Relaxed surfaces of BNi13Pd3 (R-3m)

Miller indices refer to the conventional cell with roughly a = 10.2 Å, c = 6.3 Å. A slab's termination, or an adsorbate's site, needn't be the most stable one. Unless it was free, the lattice is the bulk crystal's, which may come from another functional.

A (40-41) slab (5 B, 65 Ni and 15 Pd atoms, net moment 49.6 μB), relaxed in r2SCAN with the first 35 atoms held:
85
Lattice="10.2 0 0 5.1 8.9221 0 0 0 23.7296" pbc="T T F"
B 10.2 0.265 6.564
Pd 2.482 1.463 6.889
Pd 7.718 1.463 6.889
Ni 3.802 3.814 6.864
Ni 6.398 3.814 6.864
Ni 8.828 3.844 6.912
Ni 11.572 3.844 6.912
Pd 10.2 5.978 6.878
Ni 5.1 1.324 6.963
Ni 5.1 5.932 6.998
Ni 7.604 5.945 6.952
Ni 12.796 5.945 6.952
Ni 6.487 8.011 7
Ni 13.913 8.011 7
Ni 8.925 8.183 7.003
Ni 11.475 8.183 7.003
Ni 10.2 2.007 7.059
B 5.1 2.941 7.963
Ni 8.859 6.751 8.948
Ni 11.541 6.751 8.948
Ni 10.2 4.32 8.978
Pd 2.55 4.439 9.017
Pd 7.65 4.439 9.017
Ni 3.847 6.657 8.981
Ni 6.353 6.657 8.981
Pd 5.1 8.9 9.017
Ni 7.694 8.9 9.017
Ni 10.2 8.9 9.017
Ni 12.706 8.9 9.017
Ni 3.759 2.127 9.086
Ni 6.441 2.127 9.086
Ni 8.947 2.221 9.053
Ni 11.453 2.221 9.053
Ni 5.1 4.558 9.056
B 10.2 5.919 10.059
Ni 1.357 0.807 11.022
Ni 8.843 0.807 11.022
Ni 3.848 0.694 11.068
Ni 6.352 0.694 11.068
Pd 5.1 2.943 11.104
Ni 10.2 2.945 11.12
Ni 2.508 2.952 11.107
Ni 7.692 2.952 11.107
Ni 3.847 5.18 11.141
Ni 6.353 5.18 11.141
Ni 5.1 7.252 11.063
Pd 7.646 7.397 11.107
Pd 12.754 7.397 11.107
Ni 10.2 7.532 11.124
Ni 8.85 5.079 11.169
Ni 11.55 5.079 11.169
B 5.1 8.882 12.086
Ni 5.1 1.347 13.146
Ni 3.772 3.744 13.141
Ni 6.428 3.744 13.141
Pd 2.556 1.446 13.172
Pd 7.644 1.446 13.172
Ni 10.2 1.535 13.204
Ni 8.946 3.663 13.179
Ni 11.454 3.663 13.179
Ni 5.1 5.907 13.189
Ni 7.611 5.907 13.211
Pd 10.2 5.907 13.164
Ni 12.789 5.907 13.211
Ni 6.409 8.072 13.249
Ni 8.933 8.135 13.209
Ni 11.467 8.135 13.209
Ni 13.991 8.072 13.249
B 5.1 2.926 14.304
Ni 8.95 2.206 15.237
Ni 11.45 2.206 15.237
Ni 10.2 4.357 15.202
Ni 5.1 4.591 15.24
Ni 3.814 6.655 15.205
Ni 6.386 6.655 15.205
Ni 8.913 6.702 15.211
Ni 11.487 6.702 15.211
Ni 7.707 8.8 15.218
Ni 10.2 8.82 15.178
Ni 12.693 8.8 15.218
Ni 3.766 2.042 15.332
Ni 6.434 2.042 15.332
Pd 2.527 4.419 15.31
Pd 7.673 4.419 15.31
Pd 5.1 8.89 15.323

A (40-41) slab (5 B, 65 Ni and 15 Pd atoms, net moment 49.7 μB), relaxed in r2SCAN with the first 50 atoms held:
85
Lattice="10.2 0 0 5.1 8.9221 0 0 0 23.7296" pbc="T T F"
Ni 3.768 2.042 5.899
Ni 6.432 2.042 5.899
Pd 2.528 4.415 5.922
Pd 7.672 4.415 5.922
Pd 5.1 8.886 5.906
Ni 8.947 2.202 5.989
Ni 11.453 2.202 5.989
Ni 10.2 4.345 6.028
Ni 5.1 4.585 5.993
Ni 3.814 6.647 6.019
Ni 6.386 6.647 6.019
Ni 8.909 6.7 6.016
Ni 11.491 6.7 6.016
Ni 7.709 8.801 6.005
Ni 10.2 8.818 6.049
Ni 12.691 8.801 6.005
B 5.1 2.922 6.933
Ni 10.2 1.549 8.014
Ni 5.1 5.906 8.045
Ni 7.612 5.902 8.021
Ni 12.788 5.902 8.021
Ni 6.423 8.06 7.968
Ni 8.933 8.131 8.017
Ni 11.467 8.131 8.017
Ni 13.977 8.06 7.968
Ni 5.1 1.341 8.088
Pd 2.555 1.441 8.057
Pd 7.645 1.441 8.057
Ni 3.771 3.741 8.094
Ni 6.429 3.741 8.094
Ni 8.945 3.661 8.056
Ni 11.455 3.661 8.056
Pd 10.2 5.902 8.053
B 5.1 8.878 9.086
Ni 2.506 2.937 10.128
Pd 5.1 2.937 10.128
Ni 7.694 2.937 10.128
Ni 10.2 2.937 10.128
Ni 8.859 5.087 10.059
Ni 11.541 5.087 10.059
Ni 3.847 5.18 10.092
Ni 6.353 5.18 10.092
Pd 7.65 7.398 10.128
Pd 12.75 7.398 10.128
Ni 10.2 7.517 10.089
Ni 3.847 0.694 10.164
Ni 6.353 0.694 10.164
Ni 1.341 0.788 10.197
Ni 8.859 0.788 10.197
Ni 5.1 7.28 10.167
B 10.2 5.905 11.165
Ni 1.296 2.252 12.131
Ni 8.904 2.252 12.131
Ni 3.759 2.119 12.169
Ni 6.441 2.119 12.169
Pd 2.567 4.437 12.194
Pd 7.633 4.437 12.194
Ni 5.1 4.526 12.161
Ni 3.845 6.659 12.218
Ni 6.355 6.659 12.218
Ni 7.695 8.892 12.228
Ni 10.2 8.888 12.213
Ni 12.705 8.892 12.228
Pd 10.2 0.033 12.305
Ni 10.2 4.337 12.298
Ni 8.878 6.728 12.293
Ni 11.522 6.728 12.293
B 5.1 2.925 13.288
Ni 10.2 2.087 14.112
Ni 5.1 5.926 14.208
Ni 8.915 8.172 14.234
Ni 11.485 8.172 14.234
Ni 5.1 1.3 14.274
Pd 2.456 1.451 14.343
Pd 7.744 1.451 14.343
Ni 8.796 3.866 14.325
Ni 11.604 3.866 14.325
Ni 7.595 5.944 14.265
Ni 12.805 5.944 14.265
Ni 6.471 7.991 14.257
Ni 13.929 7.991 14.257
Ni 3.805 3.814 14.368
Ni 6.395 3.814 14.368
Pd 10.2 5.977 14.385
B 10.2 0.331 14.572

A (40-41) slab with H2O added as an adsorbate (5 B, 2 H, 65 Ni, 1 O and 15 Pd atoms, net moment 47.7 μB), relaxed in r2SCAN with the first 35 atoms held:
88
Lattice="10.2 0 0 5.1 8.9221 0 0 0 23.7296" pbc="T T F"
B 10.2 0.265 6.564
Pd 2.482 1.463 6.889
Pd 7.718 1.463 6.889
Ni 3.802 3.814 6.864
Ni 6.398 3.814 6.864
Ni 8.828 3.844 6.912
Ni 11.572 3.844 6.912
Pd 10.2 5.978 6.878
Ni 5.1 1.324 6.963
Ni 5.1 5.932 6.998
Ni 7.604 5.945 6.952
Ni 12.796 5.945 6.952
Ni 6.487 8.011 7
Ni 13.913 8.011 7
Ni 8.925 8.183 7.003
Ni 11.475 8.183 7.003
Ni 10.2 2.007 7.059
B 5.1 2.941 7.963
Ni 8.859 6.751 8.948
Ni 11.541 6.751 8.948
Ni 10.2 4.32 8.978
Pd 2.55 4.439 9.017
Pd 7.65 4.439 9.017
Ni 3.847 6.657 8.981
Ni 6.353 6.657 8.981
Pd 5.1 8.9 9.017
Ni 7.694 8.9 9.017
Ni 10.2 8.9 9.017
Ni 12.706 8.9 9.017
Ni 3.759 2.127 9.086
Ni 6.441 2.127 9.086
Ni 8.947 2.221 9.053
Ni 11.453 2.221 9.053
Ni 5.1 4.558 9.056
B 10.2 5.919 10.059
Ni 1.361 0.809 11.029
Ni 8.838 0.809 11.016
Ni 3.844 0.699 11.079
Ni 6.349 0.696 11.07
Ni 2.511 2.949 11.115
Pd 5.098 2.94 11.106
Ni 10.2 2.946 11.114
Ni 7.684 2.956 11.11
Ni 3.844 5.176 11.139
Ni 6.354 5.173 11.145
Ni 5.1 7.248 11.059
Pd 7.647 7.396 11.102
Pd 12.752 7.399 11.101
Ni 10.198 7.536 11.119
Ni 8.85 5.078 11.163
Ni 11.55 5.077 11.164
B 5.094 8.88 12.073
Ni 3.772 3.748 13.149
Ni 5.099 1.359 13.173
Pd 7.646 1.448 13.164
Pd 2.574 1.461 13.212
Ni 10.209 1.534 13.186
Ni 6.408 3.734 13.159
Ni 8.94 3.666 13.175
Ni 11.452 3.667 13.171
Ni 5.098 5.914 13.181
Ni 7.608 5.904 13.205
Pd 10.198 5.912 13.156
Ni 12.788 5.915 13.199
Ni 6.41 8.082 13.233
Ni 8.934 8.141 13.204
Ni 11.47 8.139 13.2
Ni 13.992 8.077 13.239
B 5.065 2.919 14.337
Ni 8.951 2.216 15.221
Ni 11.415 2.236 15.219
Ni 10.192 4.369 15.194
Ni 5.096 4.605 15.228
Ni 3.814 6.665 15.196
Ni 6.384 6.663 15.193
Ni 8.913 6.7 15.203
Ni 11.489 6.707 15.202
Ni 7.705 8.774 15.193
Ni 10.211 8.798 15.167
Ni 12.694 8.807 15.205
Ni 6.449 2.056 15.317
Pd 7.669 4.427 15.311
Pd 12.714 4.443 15.3
Pd 5.105 8.904 15.313
Ni 3.757 2.038 15.472
O 3.689 2.074 17.538
H 3.34 2.952 17.748
H 2.989 1.453 17.781

A (40-41) slab with H2O added as an adsorbate (5 B, 2 H, 65 Ni, 1 O and 15 Pd atoms, net moment 47.7 μB), relaxed in r2SCAN with the first 50 atoms held:
88
Lattice="10.2 0 0 5.1 8.9221 0 0 0 23.7296" pbc="T T F"
Ni 3.768 2.042 5.899
Ni 6.432 2.042 5.899
Pd 2.528 4.415 5.922
Pd 7.672 4.415 5.922
Pd 5.1 8.886 5.906
Ni 8.947 2.202 5.989
Ni 11.453 2.202 5.989
Ni 10.2 4.345 6.028
Ni 5.1 4.585 5.993
Ni 3.814 6.647 6.019
Ni 6.386 6.647 6.019
Ni 8.909 6.7 6.016
Ni 11.491 6.7 6.016
Ni 7.709 8.801 6.005
Ni 10.2 8.818 6.049
Ni 12.691 8.801 6.005
B 5.1 2.922 6.933
Ni 10.2 1.549 8.014
Ni 5.1 5.906 8.045
Ni 7.612 5.902 8.021
Ni 12.788 5.902 8.021
Ni 6.423 8.06 7.968
Ni 8.933 8.131 8.017
Ni 11.467 8.131 8.017
Ni 13.977 8.06 7.968
Ni 5.1 1.341 8.088
Pd 2.555 1.441 8.057
Pd 7.645 1.441 8.057
Ni 3.771 3.741 8.094
Ni 6.429 3.741 8.094
Ni 8.945 3.661 8.056
Ni 11.455 3.661 8.056
Pd 10.2 5.902 8.053
B 5.1 8.878 9.086
Ni 2.506 2.937 10.128
Pd 5.1 2.937 10.128
Ni 7.694 2.937 10.128
Ni 10.2 2.937 10.128
Ni 8.859 5.087 10.059
Ni 11.541 5.087 10.059
Ni 3.847 5.18 10.092
Ni 6.353 5.18 10.092
Pd 7.65 7.398 10.128
Pd 12.75 7.398 10.128
Ni 10.2 7.517 10.089
Ni 3.847 0.694 10.164
Ni 6.353 0.694 10.164
Ni 1.341 0.788 10.197
Ni 8.859 0.788 10.197
Ni 5.1 7.28 10.167
B 10.195 5.913 11.159
Ni 1.315 2.226 12.139
Ni 3.812 2.129 12.173
Ni 6.474 2.112 12.185
Ni 8.924 2.247 12.154
Pd 2.573 4.418 12.178
Pd 7.63 4.435 12.235
Ni 5.119 4.513 12.18
Ni 3.847 6.622 12.183
Ni 7.67 8.903 12.249
Ni 10.191 8.877 12.204
Ni 12.685 8.879 12.209
Pd 10.166 0.014 12.266
Ni 10.21 4.333 12.256
Ni 6.353 6.684 12.25
Ni 8.871 6.734 12.285
Ni 11.527 6.708 12.289
B 5.169 2.944 13.324
Ni 10.31 1.893 14.126
Ni 5.169 1.282 14.248
Ni 5.078 5.929 14.194
Ni 13.84 7.865 14.192
Ni 11.444 8.131 14.225
Ni 8.872 8.176 14.239
Pd 2.589 1.503 14.338
Ni 3.805 3.803 14.338
Ni 8.914 3.777 14.277
Ni 11.556 3.811 14.3
Ni 12.752 5.859 14.266
Ni 7.552 6.047 14.258
Ni 6.289 8.159 14.319
Pd 7.84 1.354 14.395
Pd 10.16 5.959 14.369
Ni 6.458 3.801 14.499
B 9.78 0.302 14.832
O 6.439 3.647 16.556
H 6.881 2.803 16.731
H 5.516 3.522 16.819

A (40-41) slab with NH3 added as an adsorbate (5 B, 3 H, 1 N, 65 Ni and 15 Pd atoms, net moment 47.5 μB), relaxed in r2SCAN with the first 50 atoms held:
89
Lattice="10.2 0 0 5.1 8.9221 0 0 0 23.7296" pbc="T T F"
Ni 3.768 2.042 5.899
Ni 6.432 2.042 5.899
Pd 2.528 4.415 5.922
Pd 7.672 4.415 5.922
Pd 5.1 8.886 5.906
Ni 8.947 2.202 5.989
Ni 11.453 2.202 5.989
Ni 10.2 4.345 6.028
Ni 5.1 4.585 5.993
Ni 3.814 6.647 6.019
Ni 6.386 6.647 6.019
Ni 8.909 6.7 6.016
Ni 11.491 6.7 6.016
Ni 7.709 8.801 6.005
Ni 10.2 8.818 6.049
Ni 12.691 8.801 6.005
B 5.1 2.922 6.933
Ni 10.2 1.549 8.014
Ni 5.1 5.906 8.045
Ni 7.612 5.902 8.021
Ni 12.788 5.902 8.021
Ni 6.423 8.06 7.968
Ni 8.933 8.131 8.017
Ni 11.467 8.131 8.017
Ni 13.977 8.06 7.968
Ni 5.1 1.341 8.088
Pd 2.555 1.441 8.057
Pd 7.645 1.441 8.057
Ni 3.771 3.741 8.094
Ni 6.429 3.741 8.094
Ni 8.945 3.661 8.056
Ni 11.455 3.661 8.056
Pd 10.2 5.902 8.053
B 5.1 8.878 9.086
Ni 2.506 2.937 10.128
Pd 5.1 2.937 10.128
Ni 7.694 2.937 10.128
Ni 10.2 2.937 10.128
Ni 8.859 5.087 10.059
Ni 11.541 5.087 10.059
Ni 3.847 5.18 10.092
Ni 6.353 5.18 10.092
Pd 7.65 7.398 10.128
Pd 12.75 7.398 10.128
Ni 10.2 7.517 10.089
Ni 3.847 0.694 10.164
Ni 6.353 0.694 10.164
Ni 1.341 0.788 10.197
Ni 8.859 0.788 10.197
Ni 5.1 7.28 10.167
B 10.197 5.913 11.158
Ni 1.316 2.227 12.139
Ni 3.82 2.132 12.18
Ni 6.475 2.11 12.186
Ni 8.922 2.248 12.152
Pd 2.572 4.417 12.178
Pd 7.626 4.432 12.239
Ni 5.118 4.509 12.181
Ni 3.845 6.62 12.18
Ni 6.35 6.682 12.243
Ni 7.671 8.904 12.246
Ni 10.19 8.875 12.204
Ni 12.684 8.876 12.211
Pd 10.165 0.014 12.274
Ni 10.207 4.333 12.255
Ni 8.871 6.729 12.283
Ni 11.528 6.706 12.289
B 5.187 2.95 13.335
Ni 10.307 1.906 14.126
Ni 5.165 1.278 14.243
Ni 5.078 5.929 14.185
Ni 7.551 6.044 14.243
Ni 13.834 7.856 14.192
Ni 11.44 8.128 14.226
Ni 8.87 8.17 14.236
Pd 2.584 1.498 14.337
Ni 3.8 3.797 14.331
Ni 8.91 3.779 14.274
Ni 11.556 3.813 14.298
Ni 12.751 5.853 14.267
Ni 6.299 8.147 14.318
Pd 7.841 1.347 14.39
Pd 10.157 5.957 14.372
Ni 6.462 3.805 14.534
B 9.789 0.296 14.797
N 6.44 3.729 16.532
H 6.821 2.841 16.844
H 5.494 3.813 16.89
H 6.999 4.472 16.938

A (40-41) slab with NH3 added as an adsorbate (5 B, 3 H, 1 N, 65 Ni and 15 Pd atoms, net moment 47.5 μB), relaxed in r2SCAN with the first 35 atoms held:
89
Lattice="10.2 0 0 5.1 8.9221 0 0 0 23.7296" pbc="T T F"
B 10.2 0.265 6.564
Pd 2.482 1.463 6.889
Pd 7.718 1.463 6.889
Ni 3.802 3.814 6.864
Ni 6.398 3.814 6.864
Ni 8.828 3.844 6.912
Ni 11.572 3.844 6.912
Pd 10.2 5.978 6.878
Ni 5.1 1.324 6.963
Ni 5.1 5.932 6.998
Ni 7.604 5.945 6.952
Ni 12.796 5.945 6.952
Ni 6.487 8.011 7
Ni 13.913 8.011 7
Ni 8.925 8.183 7.003
Ni 11.475 8.183 7.003
Ni 10.2 2.007 7.059
B 5.1 2.941 7.963
Ni 8.859 6.751 8.948
Ni 11.541 6.751 8.948
Ni 10.2 4.32 8.978
Pd 2.55 4.439 9.017
Pd 7.65 4.439 9.017
Ni 3.847 6.657 8.981
Ni 6.353 6.657 8.981
Pd 5.1 8.9 9.017
Ni 7.694 8.9 9.017
Ni 10.2 8.9 9.017
Ni 12.706 8.9 9.017
Ni 3.759 2.127 9.086
Ni 6.441 2.127 9.086
Ni 8.947 2.221 9.053
Ni 11.453 2.221 9.053
Ni 5.1 4.558 9.056
B 10.2 5.919 10.059
Ni 1.361 0.809 11.034
Ni 8.84 0.808 11.014
Ni 3.841 0.699 11.08
Ni 6.35 0.696 11.065
Ni 2.509 2.948 11.115
Pd 5.095 2.94 11.104
Ni 10.199 2.946 11.116
Ni 7.681 2.957 11.111
Ni 3.845 5.178 11.135
Ni 6.354 5.169 11.148
Ni 5.102 7.249 11.06
Pd 7.647 7.395 11.103
Pd 12.753 7.398 11.102
Ni 10.198 7.537 11.117
Ni 8.85 5.077 11.163
Ni 11.55 5.077 11.164
B 5.092 8.881 12.076
Ni 3.767 3.754 13.141
Ni 5.102 1.355 13.166
Pd 7.65 1.442 13.155
Pd 2.582 1.468 13.226
Ni 10.214 1.536 13.189
Ni 6.394 3.723 13.169
Ni 8.936 3.664 13.175
Ni 11.45 3.668 13.172
Ni 5.096 5.915 13.178
Ni 7.604 5.899 13.205
Pd 10.195 5.91 13.153
Ni 12.785 5.915 13.201
Ni 6.413 8.086 13.234
Ni 8.932 8.14 13.204
Ni 11.471 8.136 13.198
Ni 13.992 8.074 13.241
B 5.023 2.9 14.343
Ni 8.946 2.214 15.218
Ni 11.407 2.238 15.225
Ni 10.191 4.372 15.195
Ni 5.101 4.601 15.214
Ni 3.817 6.663 15.197
Ni 6.383 6.663 15.192
Ni 8.915 6.696 15.203
Ni 11.49 6.706 15.202
Ni 7.706 8.765 15.196
Ni 10.214 8.793 15.155
Ni 12.691 8.811 15.203
Ni 6.443 2.064 15.294
Pd 7.669 4.427 15.312
Pd 12.716 4.44 15.297
Pd 5.103 8.903 15.313
Ni 3.747 2.018 15.519
N 3.785 2.044 17.518
H 3.733 3.002 17.85
H 3.004 1.53 17.913
H 4.645 1.633 17.869

A (40-41) slab (5 B, 65 Ni and 15 Pd atoms, net moment 47.9 μB), relaxed in r2SCAN with the first 50 atoms held:
85
Lattice="10.2 0 0 5.1 8.9221 0 0 0 23.7296" pbc="T T F"
Ni 3.768 2.042 5.899
Ni 6.432 2.042 5.899
Pd 2.528 4.415 5.922
Pd 7.672 4.415 5.922
Pd 5.1 8.886 5.906
Ni 8.947 2.202 5.989
Ni 11.453 2.202 5.989
Ni 10.2 4.345 6.028
Ni 5.1 4.585 5.993
Ni 3.814 6.647 6.019
Ni 6.386 6.647 6.019
Ni 8.909 6.7 6.016
Ni 11.491 6.7 6.016
Ni 7.709 8.801 6.005
Ni 10.2 8.818 6.049
Ni 12.691 8.801 6.005
B 5.1 2.922 6.933
Ni 10.2 1.549 8.014
Ni 5.1 5.906 8.045
Ni 7.612 5.902 8.021
Ni 12.788 5.902 8.021
Ni 6.423 8.06 7.968
Ni 8.933 8.131 8.017
Ni 11.467 8.131 8.017
Ni 13.977 8.06 7.968
Ni 5.1 1.341 8.088
Pd 2.555 1.441 8.057
Pd 7.645 1.441 8.057
Ni 3.771 3.741 8.094
Ni 6.429 3.741 8.094
Ni 8.945 3.661 8.056
Ni 11.455 3.661 8.056
Pd 10.2 5.902 8.053
B 5.1 8.878 9.086
Ni 2.506 2.937 10.128
Pd 5.1 2.937 10.128
Ni 7.694 2.937 10.128
Ni 10.2 2.937 10.128
Ni 8.859 5.087 10.059
Ni 11.541 5.087 10.059
Ni 3.847 5.18 10.092
Ni 6.353 5.18 10.092
Pd 7.65 7.398 10.128
Pd 12.75 7.398 10.128
Ni 10.2 7.517 10.089
Ni 3.847 0.694 10.164
Ni 6.353 0.694 10.164
Ni 1.341 0.788 10.197
Ni 8.859 0.788 10.197
Ni 5.1 7.28 10.167
B 10.195 5.908 11.166
Ni 1.311 2.236 12.129
Ni 8.915 2.26 12.145
Ni 3.789 2.118 12.16
Ni 6.465 2.119 12.178
Pd 2.579 4.418 12.197
Ni 5.116 4.522 12.163
Pd 7.645 4.454 12.195
Ni 3.848 6.628 12.192
Ni 6.354 6.688 12.246
Ni 7.673 8.899 12.246
Ni 10.192 8.887 12.211
Ni 12.685 8.887 12.214
Pd 10.167 0.03 12.295
Ni 10.219 4.336 12.287
Ni 8.88 6.743 12.293
Ni 11.527 6.712 12.293
B 5.126 2.929 13.295
Ni 10.28 2.003 14.109
Ni 5.095 5.921 14.207
Ni 13.841 7.881 14.199
Ni 11.447 8.149 14.227
Ni 8.877 8.186 14.242
Ni 5.157 1.302 14.276
Pd 2.56 1.506 14.334
Ni 8.848 3.831 14.297
Ni 11.592 3.843 14.332
Ni 12.767 5.876 14.273
Ni 7.561 6.011 14.262
Ni 6.331 8.12 14.306
Pd 7.822 1.389 14.382
Ni 3.827 3.813 14.375
Ni 6.433 3.805 14.362
Pd 10.172 5.972 14.383
B 9.843 0.335 14.676
